Relaxed structures: Fe15Si

One point defect at a time was put into Fe15Si: Fe vacancy (site 1 of 4); Fe vacancy (site 4 of 4). The perfect cell has 32 atoms. Its lattice was held, and the atoms relaxed.

A neutral Fe vacancy (site 1 of 4) in Fe15Si (Pm-3m), 32-atom cell, spin-polarized, relaxed in r2SCAN:
{"group": "Fm-3m", "cell": {"a": 11.417}, "sites": [["Fe", "4b", 0, 0, 0.5], ["Fe", "24d", 0, 0.25, 0.25], ["Fe", "24e", 0, 0, 0.2548], ["Fe", "32f", 0.12, 0.12, 0.12], ["Fe", "32f", 0.1262, 0.1262, 0.3738], ["Si", "8c", 0.25, 0.25, 0.25]]}

A neutral Fe vacancy (site 1 of 4) in Fe15Si (Pm-3m), 32-atom cell, spin-polarized, relaxed in PBEsol:
{"group": "Fm-3m", "cell": {"a": 11.138}, "sites": [["Fe", "4b", 0, 0, 0.5], ["Fe", "24d", 0, 0.25, 0.25], ["Fe", "24e", 0, 0, 0.2525], ["Fe", "32f", 0.1207, 0.1207, 0.1207], ["Fe", "32f", 0.1256, 0.1256, 0.3744], ["Si", "8c", 0.25, 0.25, 0.25]]}

A neutral Fe vacancy (site 4 of 4) in Fe15Si (Pm-3m), 32-atom cell, spin-polarized, relaxed in r2SCAN:
{"group": "R3m", "cell": {"a": 8.073, "c": 19.775}, "sites": [["Fe", "3a", 0, 0, 0.0071], ["Fe", "3a", 0, 0, 0.3741], ["Fe", "3a", 0, 0, 0.499], ["Fe", "3a", 0, 0, 0.6239], ["Fe", "3a", 0, 0, 0.8746], ["Fe", "9b", 0.0051, 0.5026, 0.3738], ["Fe", "9b", 0.0108, 0.5054, 0.7511], ["Fe", "9b", 0.1667, 0.3333, 0.3342], ["Fe", "9b", 0.1668, 0.3337, 0.459], ["Fe", "9b", 0.1681, 0.3361, 0.958], ["Fe", "9b", 0.1687, 0.3374, 0.5834], ["Fe", "9b", 0.1693, 0.3386, 0.21], ["Fe", "9b", 0.1745, 0.349, 0.832], ["Si", "3a", 0, 0, 0.2432], ["Si", "3a", 0, 0, 0.7486]]}

A neutral Fe vacancy (site 4 of 4) in Fe15Si (Pm-3m), 32-atom cell, spin-polarized, relaxed in PBEsol:
{"group": "R3m", "cell": {"a": 7.876, "c": 19.292}, "sites": [["Fe", "3a", 0, 0, 0.0033], ["Fe", "3a", 0, 0, 0.3738], ["Fe", "3a", 0, 0, 0.4993], ["Fe", "3a", 0, 0, 0.6246], ["Fe", "3a", 0, 0, 0.8754], ["Fe", "9b", 0.0005, 0.5002, 0.0005], ["Fe", "9b", 0.0006, 0.5003, 0.3749], ["Fe", "9b", 0.0007, 0.5004, 0.1251], ["Fe", "9b", 0.0075, 0.5038, 0.7511], ["Fe", "9b", 0.1669, 0.3338, 0.9586], ["Fe", "9b", 0.167, 0.3339, 0.5834], ["Fe", "9b", 0.1679, 0.3357, 0.2087], ["Fe", "9b", 0.1706, 0.3411, 0.8329], ["Si", "3a", 0, 0, 0.243], ["Si", "3a", 0, 0, 0.7506]]}
